Relaxed structures from a DFT study of these cases:
- a large monolayer island on the (110) surface of NiAl (Pm-3m); unreconstructed, the step along [1-11] and the step along [001]
- the step along [1-10] on the (110) surface of NiAl (Pm-3m); unreconstructed, one layer high
- the step along [1-11] on the (110) surface of NiAl (Pm-3m); unreconstructed, one layer high
- the step along [001] on the (110) surface of NiAl (Pm-3m); unreconstructed, one layer high

They can include metastable forms, forms that only their symmetry keeps from distorting, and reference structures, such as a clean host or a free molecule. Many lattices were held, and may come from another functional.

A slab (32 Al and 33 Ni atoms), relaxed in PBEsol:
65
Lattice="4.0488 0 0 2.0244 14.4569 0 0 0 24.8" pbc="T T F"
Ni 4.049 12.712 6.241
Al 2.024 13.99 6.198
Al 4.049 2.318 6.539
Ni 2.024 0.926 6.557
Ni 2.024 3.684 6.933
Al 4.049 5.104 6.907
Ni 2.024 6.458 7.287
Al 4.049 7.888 7.273
Al 4.049 10.719 7.621
Ni 2.024 9.242 7.653
Ni 2.024 12.136 7.922
Al 4.049 13.656 8.274
Ni 4.049 0.628 8.477
Al 2.024 2.023 8.655
Ni 4.049 3.427 8.852
Al 2.024 4.828 9.026
Ni 4.049 6.226 9.212
Al 2.024 7.631 9.383
Ni 4.049 9.06 9.54
Al 2.024 10.473 9.726
Ni 4.049 11.875 9.936
Al 2.024 13.31 10.171
Ni 2.024 0.321 10.428
Al 4.049 1.731 10.661
Ni 2.024 3.155 10.835
Al 4.049 4.555 11.049
Ni 2.024 5.961 11.205
Al 4.049 7.372 11.396
Ni 2.024 8.778 11.55
Al 4.049 10.184 11.75
Ni 2.024 11.595 11.936
Al 4.049 13.02 12.159
Ni 0 0 12.4
Al 2.024 1.437 12.641
Ni 4.049 2.862 12.864
Al 2.024 4.273 13.05
Ni 4.049 5.679 13.25
Al 2.024 7.085 13.404
Ni 4.049 8.496 13.595
Al 2.024 9.902 13.751
Ni 4.049 11.302 13.965
Al 2.024 12.726 14.139
Ni 4.049 14.136 14.372
Al 4.049 1.147 14.629
Ni 2.024 2.582 14.864
Al 4.049 3.984 15.074
Ni 2.024 5.397 15.26
Al 4.049 6.826 15.417
Ni 2.024 8.231 15.588
Al 4.049 9.629 15.774
Ni 2.024 11.03 15.948
Al 4.049 12.434 16.145
Ni 2.024 13.829 16.323
Al 2.024 0.801 16.526
Ni 4.049 2.321 16.878
Ni 4.049 5.214 17.147
Al 2.024 3.738 17.179
Al 2.024 6.569 17.527
Ni 4.049 7.999 17.513
Al 2.024 9.353 17.893
Ni 4.049 10.773 17.867
Ni 4.049 13.531 18.243
Al 2.024 12.139 18.261
Al 4.049 0.467 18.602
Ni 2.024 1.745 18.559

A slab (45 Al and 44 Ni atoms), relaxed in PBEsol:
89
Lattice="4.0488 0 0 2.0244 14.4569 0 0 0 29.6" pbc="T T F"
Al 4.049 10.006 6.087
Ni 2.024 11.426 6.35
Al 4.049 12.812 6.313
Al 2.024 1.158 6.713
Ni 2.024 14.19 6.721
Ni 4.049 2.523 7.095
Al 2.024 3.961 7.091
Al 2.024 6.783 7.442
Ni 4.049 5.331 7.464
Ni 4.049 8.154 7.792
Al 2.024 9.582 7.897
Ni 4.049 11.069 8.26
Al 2.024 12.491 8.43
Ni 4.049 13.906 8.626
Al 4.049 0.868 8.815
Ni 2.024 2.278 9.015
Al 4.049 3.686 9.192
Ni 2.024 5.106 9.378
Al 4.049 6.502 9.573
Ni 2.024 7.921 9.733
Al 4.049 9.33 9.96
Ni 2.024 10.756 10.169
Al 4.049 12.192 10.419
Ni 2.024 13.624 10.6
Al 2.024 0.582 10.818
Ni 4.049 2.001 11
Al 2.024 3.415 11.206
Ni 4.049 4.823 11.382
Al 2.024 6.237 11.583
Ni 4.049 7.647 11.769
Al 2.024 9.056 11.97
Ni 4.049 10.466 12.182
Al 2.024 11.895 12.39
Ni 4.049 13.319 12.605
Al 4.049 0.291 12.808
Ni 2.024 1.711 13.017
Al 4.049 3.132 13.207
Ni 2.024 4.552 13.413
Al 4.049 5.958 13.592
Ni 2.024 7.368 13.795
Al 4.049 8.774 13.987
Ni 2.024 10.185 14.185
Al 4.049 11.607 14.388
Ni 2.024 13.026 14.594
Al 2.024 0 14.8
Ni 4.049 1.431 15.006
Al 2.024 2.849 15.212
Ni 4.049 4.272 15.415
Al 2.024 5.683 15.613
Ni 4.049 7.089 15.805
Al 2.024 8.499 16.008
Ni 4.049 9.905 16.187
Al 2.024 11.325 16.393
Ni 4.049 12.746 16.583
Al 2.024 14.166 16.792
Ni 2.024 1.138 16.995
Al 4.049 2.562 17.21
Ni 2.024 3.99 17.418
Al 4.049 5.401 17.63
Ni 2.024 6.81 17.831
Al 4.049 8.22 18.017
Ni 2.024 9.634 18.218
Al 4.049 11.042 18.394
Ni 2.024 12.455 18.6
Al 4.049 13.875 18.782
Ni 4.049 0.833 19
Al 2.024 2.265 19.181
Ni 4.049 3.701 19.431
Al 2.024 5.127 19.64
Ni 4.049 6.536 19.867
Al 2.024 7.955 20.027
Ni 4.049 9.351 20.222
Al 2.024 10.771 20.408
Ni 4.049 12.179 20.585
Al 2.024 13.589 20.785
Ni 2.024 0.551 20.974
Al 4.049 1.966 21.17
Ni 2.024 3.388 21.34
Al 4.049 4.875 21.703
Ni 2.024 6.303 21.808
Ni 2.024 9.125 22.136
Al 4.049 7.674 22.158
Al 4.049 10.496 22.509
Ni 2.024 11.934 22.505
Ni 4.049 0.267 22.879
Al 4.049 13.299 22.887
Al 2.024 1.645 23.287
Ni 4.049 3.031 23.25
Al 2.024 4.451 23.513

A slab (33 Al and 32 Ni atoms), relaxed in PBEsol:
65
Lattice="4.0488 0 0 2.0244 14.4569 0 0 0 24.8" pbc="T T F"
Al 2.024 12.568 6.102
Al 4.049 0.908 6.335
Ni 4.049 13.984 6.37
Ni 2.024 2.283 6.74
Al 4.049 3.709 6.729
Ni 2.024 5.078 7.104
Al 4.049 6.51 7.086
Al 4.049 9.332 7.44
Ni 2.024 7.878 7.469
Ni 2.024 10.706 7.792
Al 4.049 12.137 7.91
Ni 2.024 13.625 8.282
Al 2.024 0.589 8.452
Ni 4.049 2.005 8.647
Al 2.024 3.423 8.828
Ni 4.049 4.831 9.023
Al 2.024 6.237 9.196
Ni 4.049 7.651 9.376
Al 2.024 9.05 9.568
Ni 4.049 10.468 9.731
Al 2.024 11.882 9.963
Ni 4.049 13.314 10.181
Al 4.049 0.298 10.441
Ni 2.024 1.737 10.619
Al 4.049 3.144 10.836
Ni 2.024 4.559 11.008
Al 4.049 5.963 11.217
Ni 2.024 7.369 11.379
Al 4.049 8.779 11.578
Ni 2.024 10.189 11.752
Al 4.049 11.6 11.963
Ni 2.024 13.014 12.176
Al 2.024 0 12.4
Ni 4.049 1.443 12.624
Al 2.024 2.857 12.837
Ni 4.049 4.268 13.048
Al 2.024 5.678 13.222
Ni 4.049 7.088 13.421
Al 2.024 8.493 13.583
Ni 4.049 9.898 13.792
Al 2.024 11.313 13.964
Ni 4.049 12.72 14.181
Al 2.024 14.159 14.359
Ni 2.024 1.143 14.619
Al 4.049 2.575 14.837
Ni 2.024 3.989 15.069
Al 4.049 5.407 15.232
Ni 2.024 6.806 15.424
Al 4.049 8.22 15.604
Ni 2.024 9.626 15.777
Al 4.049 11.034 15.972
Ni 2.024 12.452 16.153
Al 4.049 13.868 16.348
Ni 4.049 0.831 16.518
Al 2.024 2.32 16.89
Ni 4.049 3.751 17.008
Ni 4.049 6.579 17.331
Al 2.024 5.125 17.36
Al 2.024 7.947 17.714
Ni 4.049 9.379 17.696
Al 2.024 10.748 18.071
Ni 4.049 12.174 18.06
Ni 2.024 0.473 18.43
Al 2.024 13.549 18.465
Al 4.049 1.889 18.698

A slab (22 Al and 22 Ni atoms), relaxed in PBEsol:
44
Lattice="4.9587 0 0 -1.6529 6.1846 0 0 0 28.1" pbc="T T F"
Al 3.286 1.579 6.07
Ni 0.758 1.646 6.237
Al 1.669 3.791 6.688
Ni -0.815 3.702 6.897
Al 0 5.945 7.401
Ni 2.51 5.941 7.52
Al -0.021 1.989 8.386
Ni 2.45 1.979 8.359
Ni 0.844 4.231 9.04
Al 3.309 4.197 9.073
Ni 0.854 0.214 9.825
Al 3.318 0.217 9.818
Al 1.633 2.436 10.617
Ni 4.105 2.43 10.642
Al -0.002 4.631 11.366
Ni 2.473 4.64 11.353
Ni 2.469 0.647 12.131
Al -0.005 0.656 12.13
Ni 0.813 2.862 12.909
Al 3.294 2.871 12.91
Ni -0.83 5.089 13.666
Al 1.65 5.078 13.663
Al 1.655 1.106 14.437
Ni 4.135 1.096 14.434
Al 0.012 3.313 15.19
Ni 2.493 3.322 15.191
Ni 0.837 5.537 15.969
Al 3.311 5.529 15.97
Ni 0.833 1.544 16.747
Al 3.307 1.553 16.734
Al 1.672 3.748 17.483
Ni -0.799 3.754 17.458
Al -0.012 5.967 18.282
Ni 2.452 5.97 18.275
Al -0.003 1.988 19.027
Ni 2.462 1.954 19.06
Ni 0.856 4.206 19.741
Al 3.327 4.196 19.714
Ni 0.796 0.243 20.58
Al 3.306 0.24 20.699
Ni 4.121 2.483 21.203
Al 1.637 2.394 21.412
Ni 2.548 4.538 21.863
Al 0.019 4.606 22.03

A slab (16 Al and 16 Ni atoms), relaxed in PBEsol:
32
Lattice="4.9587 0 0 -1.6529 6.1846 0 0 0 23.5" pbc="T T F"
Al -0.017 2.015 6.059
Ni 2.415 2.081 6.231
Al 3.321 4.224 6.689
Ni 0.837 4.139 6.896
Al 3.31 0.196 7.395
Ni 0.86 0.191 7.518
Al 1.637 2.425 8.378
Ni 4.107 2.41 8.353
Ni 2.491 4.677 9.048
Al 0 4.637 9.071
Al 0.02 0.662 9.817
Ni 2.515 0.653 9.822
Ni 0.815 2.881 10.626
Al 3.301 2.878 10.605
Ni -0.832 5.095 11.361
Al 1.65 5.08 11.372
Al 1.655 1.104 12.128
Ni 4.138 1.089 12.139
Al 0.005 3.307 12.895
Ni 2.491 3.304 12.874
Ni 0.791 5.532 13.678
Al 3.286 5.523 13.683
Al 3.306 1.547 14.429
Ni 0.815 1.508 14.452
Ni -0.801 3.774 15.147
Al 1.669 3.76 15.122
Ni 2.446 5.994 15.982
Al -0.004 5.988 16.105
Ni 2.469 2.046 16.604
Al -0.015 1.961 16.811
Ni 0.891 4.104 17.269
Al 3.323 4.17 17.441

A slab (31 Al and 31 Ni atoms), relaxed in PBEsol:
62
Lattice="4.9587 0 0 1.6529 8.4281 0 0 0 28.8" pbc="T T F"
Al 5.767 8.17 6.047
Ni 3.235 8.243 6.205
Al 2.482 1.989 6.456
Ni 4.957 1.952 6.678
Al 0.856 4.212 7.004
Ni 3.342 4.127 7.204
Al 4.14 6.436 7.489
Ni 1.695 6.448 7.62
Al 0.792 0.333 8.3
Ni 3.261 0.312 8.289
Ni 1.661 2.598 8.817
Al 4.135 2.578 8.818
Al 2.498 4.869 9.322
Ni 4.984 4.893 9.291
Ni 3.353 7.127 9.883
Al 5.815 7.12 9.871
Al 2.466 0.971 10.502
Ni 4.945 0.977 10.524
Ni 3.289 3.248 11.026
Al 0.815 3.251 11.03
Ni 1.661 5.503 11.559
Al 4.142 5.502 11.574
Ni 4.964 7.753 12.138
Al 2.485 7.762 12.151
Ni 1.615 1.613 12.737
Al 4.103 1.62 12.733
Al 2.469 3.889 13.275
Ni 4.944 3.885 13.277
Ni 3.327 6.151 13.832
Al 5.801 6.15 13.823
Ni 0 0 14.4
Al 2.479 0 14.4
Al 0.811 2.278 14.977
Ni 3.285 2.277 14.968
Ni 1.668 4.543 15.523
Al 4.143 4.539 15.525
Al 2.509 6.808 16.067
Ni 4.997 6.816 16.063
Al 4.126 0.666 16.649
Ni 1.648 0.675 16.662
Al 2.47 2.926 17.226
Ni 4.95 2.925 17.241
Ni 3.323 5.18 17.774
Al 5.797 5.177 17.77
Ni 1.667 7.451 18.276
Al 4.145 7.457 18.298
Al 0.797 1.308 18.929
Ni 3.258 1.301 18.917
Ni 1.628 3.535 19.509
Al 4.114 3.559 19.478
Al 2.476 5.85 19.982
Ni 4.95 5.83 19.983
Ni 3.351 8.117 20.511
Al 5.819 8.095 20.5
Ni 4.916 1.98 21.18
Al 2.472 1.992 21.311
Ni 3.27 4.302 21.596
Al 5.756 4.216 21.796
Ni 1.655 6.477 22.122
Al 4.13 6.44 22.344
Ni 3.377 0.185 22.595
Al 0.844 0.258 22.753

A slab (22 Al and 22 Ni atoms), relaxed in PBEsol:
44
Lattice="4.9587 0 0 1.6529 8.4281 0 0 0 23.8" pbc="T T F"
Al 4.942 1.508 6.071
Ni 2.409 1.585 6.223
Al 3.304 3.766 6.476
Ni 0.819 3.722 6.685
Al 1.668 5.985 7.031
Ni 4.155 5.908 7.23
Al 4.955 8.21 7.521
Ni 2.506 8.217 7.65
Al 1.616 2.11 8.316
Ni 4.08 2.086 8.3
Ni 2.49 4.373 8.837
Al 4.964 4.354 8.83
Ni 5.794 6.671 9.325
Al 3.313 6.65 9.354
Ni 2.512 0.482 9.908
Al 4.977 0.478 9.906
Ni 0.829 2.763 10.538
Al 3.306 2.751 10.521
Al 1.658 5.036 11.041
Ni 4.136 5.033 11.042
Ni 2.473 7.306 11.607
Al 4.955 7.301 11.61
Al 1.656 1.127 12.19
Ni 4.139 1.122 12.193
Ni 2.475 3.395 12.758
Al 4.954 3.392 12.759
Al 3.306 5.677 13.279
Ni 5.783 5.665 13.262
Al 1.635 7.95 13.894
Ni 4.1 7.947 13.892
Al 3.299 1.778 14.446
Ni 0.818 1.757 14.475
Al 1.648 4.074 14.97
Ni 4.121 4.055 14.963
Ni 2.531 6.342 15.5
Al 4.996 6.318 15.484
Ni 4.105 0.211 16.15
Al 1.657 0.219 16.279
Ni 2.456 2.521 16.57
Al 4.943 2.443 16.769
Ni 5.792 4.706 17.115
Al 3.308 4.662 17.324
Ni 4.202 6.843 17.577
Al 1.67 6.92 17.729

A slab (40 Al and 40 Ni atoms), relaxed in PBEsol:
80
Lattice="4.9587 0 0 0 10.712 0 0 0 29.2" pbc="T T F"
Al 4.937 8.888 6.053
Ni 2.407 8.97 6.208
Al 3.298 0.454 6.37
Ni 0.808 0.421 6.582
Al 1.661 2.693 6.791
Ni 4.148 2.654 6.996
Al 0.034 4.956 7.213
Ni 2.525 4.878 7.404
Al 3.304 7.211 7.576
Ni 0.855 7.238 7.707
Al 1.611 9.584 8.273
Ni 4.08 9.56 8.26
Al 4.942 1.147 8.68
Ni 2.468 1.157 8.69
Ni 0.839 3.439 9.099
Al 3.319 3.441 9.105
Al 1.668 5.74 9.483
Ni 4.153 5.767 9.461
Al 0.021 8.022 9.928
Ni 2.515 8.021 9.929
Ni 0.806 10.342 10.448
Al 3.29 10.33 10.44
Al 1.638 1.919 10.879
Ni 4.118 1.917 10.868
Ni 2.462 4.218 11.278
Al 4.945 4.219 11.28
Ni 0.834 6.497 11.688
Al 3.315 6.495 11.705
Al 1.664 8.782 12.161
Ni 4.145 8.777 12.16
Ni 2.463 0.374 12.63
Al 4.944 0.377 12.637
Ni 0.778 2.68 13.075
Al 3.27 2.686 13.064
Al 1.64 4.975 13.489
Ni 4.115 4.973 13.493
Al 0.02 7.254 13.921
Ni 2.503 7.256 13.926
Ni 0.841 9.547 14.378
Al 3.319 9.558 14.373
Al 1.64 1.154 14.827
Ni 4.117 1.165 14.822
Ni 2.455 3.456 15.274
Al 4.939 3.458 15.279
Ni 0.844 5.739 15.707
Al 3.319 5.737 15.711
Al 1.688 8.026 16.136
Ni 4.181 8.032 16.125
Al 0.015 10.335 16.563
Ni 2.496 10.338 16.57
Ni 0.814 1.935 17.04
Al 3.294 1.93 17.039
Al 1.644 4.217 17.495
Ni 4.124 4.215 17.512
Al 0.014 6.493 17.92
Ni 2.497 6.494 17.922
Ni 0.841 8.795 18.332
Al 3.32 8.793 18.321
Al 1.669 0.382 18.76
Ni 4.153 0.37 18.752
Ni 2.444 2.691 19.271
Al 4.937 2.69 19.272
Ni 0.806 4.945 19.739
Al 3.291 4.972 19.717
Al 1.64 7.271 20.095
Ni 4.12 7.273 20.101
Al 0.017 9.565 20.52
Ni 2.491 9.555 20.51
Al 3.348 1.128 20.927
Ni 0.879 1.152 20.94
Ni 4.104 3.474 21.493
Al 1.654 3.501 21.624
Ni 2.434 5.834 21.796
Al 4.924 5.756 21.987
Ni 0.811 8.058 22.204
Al 3.298 8.019 22.409
Ni 4.151 10.29 22.618
Al 1.661 10.258 22.83
Ni 2.552 1.742 22.992
Al 0.022 1.824 23.147

A slab (29 Al and 29 Ni atoms), relaxed in PBEsol:
58
Lattice="4.9587 0 0 0 10.712 0 0 0 24.4" pbc="T T F"
Al 0.794 0.073 6.089
Ni 3.224 0.148 6.242
Al 4.114 2.348 6.39
Ni 1.625 2.316 6.605
Al 2.481 4.592 6.813
Ni 0.007 4.551 7.01
Al 0.849 6.858 7.237
Ni 3.339 6.785 7.433
Al 4.123 9.114 7.616
Ni 1.672 9.137 7.743
Al 2.421 0.778 8.303
Ni 4.888 0.75 8.292
Al 0.802 3.052 8.701
Ni 3.284 3.058 8.706
Ni 1.664 5.345 9.117
Al 4.144 5.341 9.123
Al 2.497 7.646 9.514
Ni 0.024 7.667 9.49
Al 0.833 9.934 9.961
Ni 3.321 9.945 9.963
Ni 1.617 1.54 10.48
Al 4.104 1.538 10.475
Al 2.473 3.826 10.903
Ni 4.955 3.831 10.89
Al 0.834 6.126 11.302
Ni 3.315 6.117 11.3
Ni 1.675 8.416 11.707
Al 4.152 8.41 11.719
Ni 0 0 12.2
Al 2.479 0 12.2
Al 0.806 2.302 12.681
Ni 3.283 2.296 12.693
Ni 1.643 4.595 13.1
Al 4.125 4.586 13.098
Ni 0.004 6.881 13.51
Al 2.486 6.886 13.497
Al 0.855 9.174 13.925
Ni 3.342 9.172 13.92
Ni 1.637 0.767 14.437
Al 4.125 0.778 14.439
Ni 4.935 3.045 14.91
Al 2.462 3.066 14.886
Al 0.814 5.371 15.277
Ni 3.295 5.367 15.283
Ni 1.675 7.654 15.694
Al 4.157 7.66 15.699
Al 2.538 9.934 16.097
Ni 0.071 9.962 16.108
Ni 3.286 1.575 16.657
Al 0.836 1.598 16.784
Ni 1.62 3.927 16.967
Al 4.11 3.854 17.163
Ni 4.952 6.161 17.39
Al 2.478 6.12 17.587
Ni 3.333 8.396 17.795
Al 0.844 8.364 18.01
Ni 1.735 10.564 18.158
Al 4.165 10.639 18.311

A slab (49 Al and 49 Ni atoms), relaxed in PBEsol:
98
Lattice="4.9587 0 0 -1.6529 13.0149 0 0 0 29.5" pbc="T T F"
Al -0.842 9.763 6.08
Ni 1.585 9.85 6.23
Al 2.474 12.052 6.316
Ni -0.01 12.024 6.529
Al 2.484 1.301 6.684
Ni 0.006 1.258 6.882
Al 0.832 3.566 7.025
Ni 3.315 3.542 7.222
Al 4.164 5.851 7.365
Ni 1.693 5.789 7.558
Al 2.477 8.127 7.648
Ni 0.028 8.158 7.784
Al 0.784 10.523 8.271
Ni 3.253 10.49 8.262
Al -0.841 12.809 8.602
Ni 1.645 12.818 8.616
Ni 1.648 2.105 8.963
Al 4.128 2.11 8.953
Ni 0.007 4.411 9.306
Al 2.491 4.407 9.305
Al 0.843 6.722 9.612
Ni 3.326 6.75 9.581
Al -0.797 9.015 9.981
Ni 1.697 9.02 9.981
Ni -0.009 11.348 10.425
Al 2.474 11.341 10.415
Ni -0.007 0.644 10.759
Al 2.474 0.64 10.776
Al 0.814 2.952 11.132
Ni 3.294 2.951 11.127
Ni 1.636 5.258 11.462
Al 4.12 5.267 11.461
Ni 0.022 7.555 11.799
Al 2.498 7.552 11.813
Al 0.849 9.853 12.192
Ni 3.333 9.853 12.19
Al -0.826 12.177 12.587
Ni 1.654 12.168 12.587
Ni 1.637 1.477 12.944
Al 4.118 1.473 12.944
Ni -0.039 3.787 13.308
Al 2.451 3.792 13.3
Al 0.818 6.091 13.652
Ni 3.293 6.086 13.657
Al -0.804 8.383 14.006
Ni 1.679 8.391 14.011
Ni 0.027 10.688 14.387
Al 2.503 10.694 14.38
Ni 0 0 14.75
Al 2.479 0 14.75
Al 0.803 2.321 15.12
Ni 3.278 2.327 15.113
Ni 1.627 4.624 15.489
Al 4.11 4.632 15.494
Ni 0.012 6.929 15.843
Al 2.488 6.924 15.848
Al 0.855 9.223 16.2
Ni 3.344 9.228 16.192
Al -0.812 11.542 16.556
Ni 1.669 11.538 16.556
Ni 1.652 0.846 16.913
Al 4.132 0.838 16.913
Ni -0.027 3.162 17.31
Al 2.457 3.162 17.308
Al 0.808 5.463 17.687
Ni 3.284 5.46 17.701
Al -0.814 7.748 18.039
Ni 1.67 7.757 18.038
Ni 0.011 10.064 18.373
Al 2.492 10.063 18.368
Al 0.832 12.375 18.724
Ni 3.312 12.371 18.741
Al 0.832 1.674 19.085
Ni 3.315 1.666 19.075
Ni 1.608 3.995 19.519
Al 4.103 4 19.519
Ni -0.021 6.264 19.919
Al 2.463 6.293 19.888
Al 0.815 8.607 20.195
Ni 3.299 8.604 20.194
Al -0.822 10.905 20.547
Ni 1.658 10.91 20.537
Ni 1.661 0.197 20.884
Al 4.147 0.206 20.898
Ni 0.053 2.525 21.238
Al 2.522 2.491 21.229
Ni 3.277 4.857 21.716
Al 0.829 4.888 21.852
Ni 1.613 7.226 21.942
Al -0.858 7.164 22.135
Ni -0.009 9.473 22.278
Al 2.474 9.449 22.475
Ni 3.3 11.757 22.618
Al 0.822 11.714 22.816
Ni 3.316 0.991 22.971
Al 0.832 0.963 23.184
Ni 1.721 3.165 23.27
Al 4.148 3.251 23.42

A slab (35 Al and 35 Ni atoms), relaxed in PBEsol:
70
Lattice="4.9587 0 0 -1.6529 13.0149 0 0 0 24.4" pbc="T T F"
Al -0.868 12.909 6.082
Ni 1.564 12.985 6.236
Al 4.105 2.176 6.32
Ni 1.617 2.152 6.533
Al 2.478 4.437 6.675
Ni 0.002 4.401 6.867
Al 0.839 6.705 7.011
Ni 3.326 6.675 7.207
Al -0.795 8.993 7.358
Ni 1.693 8.927 7.556
Al 2.464 11.27 7.649
Ni 0.015 11.306 7.778
Ni -0.081 0.633 8.271
Al 2.413 0.658 8.275
Al 0.79 2.943 8.605
Ni 3.274 2.951 8.621
Al 4.128 5.247 8.945
Ni 1.645 5.242 8.955
Ni 0.025 7.545 9.288
Al 2.506 7.54 9.289
Al 0.841 9.866 9.597
Ni 3.321 9.888 9.571
Al -0.822 12.164 9.977
Ni 1.669 12.174 9.983
Ni 1.608 1.483 10.43
Al 4.095 1.482 10.43
Ni -0.022 3.79 10.767
Al 2.461 3.784 10.789
Al 0.831 6.089 11.125
Ni 3.314 6.088 11.113
Al -0.816 8.406 11.437
Ni 1.663 8.399 11.435
Ni 0.027 10.709 11.772
Al 2.504 10.698 11.788
Ni 0 0 12.2
Al 2.479 0 12.2
Al 0.802 2.317 12.612
Ni 3.278 2.306 12.628
Ni 1.642 4.616 12.965
Al 4.121 4.609 12.963
Ni -0.008 6.927 13.287
Al 2.475 6.926 13.275
Al 0.844 9.231 13.611
Ni 3.328 9.225 13.633
Al -0.789 11.532 13.97
Ni 1.698 11.532 13.97
Ni 1.637 0.841 14.417
Al 4.128 0.851 14.423
Ni -0.015 3.127 14.829
Al 2.465 3.149 14.803
Al 0.8 5.475 15.111
Ni 3.281 5.47 15.112
Ni 1.66 7.772 15.445
Al -0.822 7.768 15.455
Ni 0.032 10.064 15.779
Al 2.515 10.072 15.795
Ni -1.572 12.382 16.129
Al 0.893 12.357 16.125
Ni 3.291 1.709 16.622
Al 0.841 1.745 16.751
Ni 1.613 4.088 16.844
Al 4.101 4.021 17.042
Ni -0.02 6.34 17.193
Al 2.466 6.31 17.389
Ni 3.304 8.614 17.533
Al 0.827 8.577 17.725
Ni 1.689 10.863 17.867
Al -0.799 10.839 18.08
Ni 1.742 0.029 18.164
Al 4.173 0.106 18.318

A slab (13 Al and 14 Ni atoms), relaxed in PBEsol:
27
Lattice="2.8629 0 0 0 6.4016 0 0 0 28.6" pbc="T T F"
Ni 0 0.645 6.142
Al 1.431 2.561 6.556
Ni 0 4.458 7.271
Al 1.431 6.375 7.889
Ni 0 1.945 8.57
Al 1.431 3.861 9.148
Ni 0 5.784 9.831
Al 1.431 1.297 10.458
Ni 0 3.219 11.082
Al 1.431 5.124 11.74
Ni 0 0.639 12.37
Al 1.431 2.56 13.012
Ni 0 4.472 13.661
Al 1.431 0 14.3
Ni 0 1.929 14.939
Al 1.431 3.841 15.588
Ni 0 5.763 16.23
Al 1.431 1.277 16.86
Ni 0 3.183 17.518
Al 1.431 5.105 18.142
Ni 0 0.617 18.769
Al 1.431 2.541 19.452
Ni 0 4.457 20.03
Al 1.431 0.026 20.711
Ni 0 1.943 21.329
Al 1.431 3.84 22.044
Ni 0 5.757 22.458

A slab (9 Al and 10 Ni atoms), relaxed in PBEsol:
19
Lattice="2.8629 0 0 0 6.4016 0 0 0 23.5" pbc="T T F"
Ni 0 1.943 6.173
Al 1.431 3.853 6.584
Ni 0 5.745 7.298
Al 1.431 1.259 7.912
Ni 0 3.221 8.599
Al 1.431 5.141 9.17
Ni 0 0.665 9.854
Al 1.431 2.574 10.482
Ni 0 4.501 11.106
Al 1.431 0 11.75
Ni 0 1.9 12.394
Al 1.431 3.827 13.018
Ni 0 5.737 13.646
Al 1.431 1.26 14.33
Ni 0 3.181 14.901
Al 1.431 5.143 15.588
Ni 0 0.656 16.202
Al 1.431 2.548 16.916
Ni 0 4.458 17.327

A slab (14 Al and 13 Ni atoms), relaxed in PBEsol:
27
Lattice="2.8629 0 0 0 6.4016 0 0 0 28.6" pbc="T T F"
Al 1.431 0.777 6.045
Ni 0 2.539 6.756
Al 1.431 4.445 7.16
Ni 0 6.333 7.845
Al 1.431 1.896 8.587
Ni 0 3.851 9.179
Al 1.431 5.758 9.796
Ni 0 1.271 10.499
Al 1.431 3.2 11.099
Ni 0 5.117 11.725
Al 1.431 0.635 12.391
Ni 0 2.568 13.033
Al 1.431 4.485 13.653
Ni 0 0 14.3
Al 1.431 1.917 14.947
Ni 0 3.834 15.567
Al 1.431 5.767 16.209
Ni 0 1.284 16.875
Al 1.431 3.202 17.501
Ni 0 5.131 18.101
Al 1.431 0.644 18.804
Ni 0 2.551 19.421
Al 1.431 4.506 20.013
Ni 0 0.069 20.755
Al 1.431 1.957 21.44
Ni 0 3.862 21.844
Al 1.431 5.625 22.555

A slab (22 Al and 23 Ni atoms), relaxed in PBEsol:
45
Lattice="2.8629 0 0 0 10.3223 0 0 0 29.5" pbc="T T F"
Ni 0 8.028 6.186
Al 1.431 9.968 6.383
Ni 0 1.572 6.944
Al 1.431 3.569 7.106
Ni 0 5.526 7.611
Al 1.431 7.502 7.985
Ni 0 9.519 8.464
Al 1.431 1.186 8.816
Ni 0 3.19 9.191
Al 1.431 5.17 9.545
Ni 0 7.163 9.996
Al 1.431 9.13 10.408
Ni 0 0.802 10.797
Al 1.431 2.785 11.168
Ni 0 4.762 11.533
Al 1.431 6.732 11.976
Ni 0 8.707 12.38
Al 1.431 0.382 12.773
Ni 0 2.368 13.141
Al 1.431 4.363 13.542
Ni 0 6.342 13.967
Al 1.431 8.33 14.367
Ni 0 0 14.75
Al 1.431 1.992 15.133
Ni 0 3.98 15.533
Al 1.431 5.959 15.958
Ni 0 7.954 16.359
Al 1.431 9.941 16.727
Ni 0 1.615 17.12
Al 1.431 3.59 17.524
Ni 0 5.561 17.967
Al 1.431 7.537 18.332
Ni 0 9.52 18.703
Al 1.431 1.192 19.092
Ni 0 3.16 19.504
Al 1.431 5.152 19.955
Ni 0 7.132 20.309
Al 1.431 9.136 20.684
Ni 0 0.803 21.036
Al 1.431 2.82 21.515
Ni 0 4.796 21.889
Al 1.431 6.753 22.394
Ni 0 8.75 22.556
Al 1.431 0.354 23.117
Ni 0 2.294 23.314

A slab (16 Al and 17 Ni atoms), relaxed in PBEsol:
33
Lattice="2.8629 0 0 0 10.3223 0 0 0 24.7" pbc="T T F"
Ni 0 9.588 6.157
Al 1.431 1.214 6.356
Ni 0 3.143 6.917
Al 1.431 5.144 7.095
Ni 0 7.106 7.591
Al 1.431 9.084 7.96
Ni 0 0.783 8.43
Al 1.431 2.772 8.795
Ni 0 4.767 9.184
Al 1.431 6.752 9.529
Ni 0 8.748 9.957
Al 1.431 0.402 10.378
Ni 0 2.402 10.779
Al 1.431 4.38 11.172
Ni 0 6.37 11.528
Al 1.431 8.339 11.94
Ni 0 0 12.35
Al 1.431 1.983 12.76
Ni 0 3.952 13.172
Al 1.431 5.942 13.528
Ni 0 7.92 13.921
Al 1.431 9.92 14.322
Ni 0 1.574 14.743
Al 1.431 3.571 15.171
Ni 0 5.555 15.516
Al 1.431 7.551 15.905
Ni 0 9.54 16.27
Al 1.431 1.239 16.74
Ni 0 3.216 17.109
Al 1.431 5.178 17.605
Ni 0 7.179 17.783
Al 1.431 9.108 18.344
Ni 0 0.734 18.543
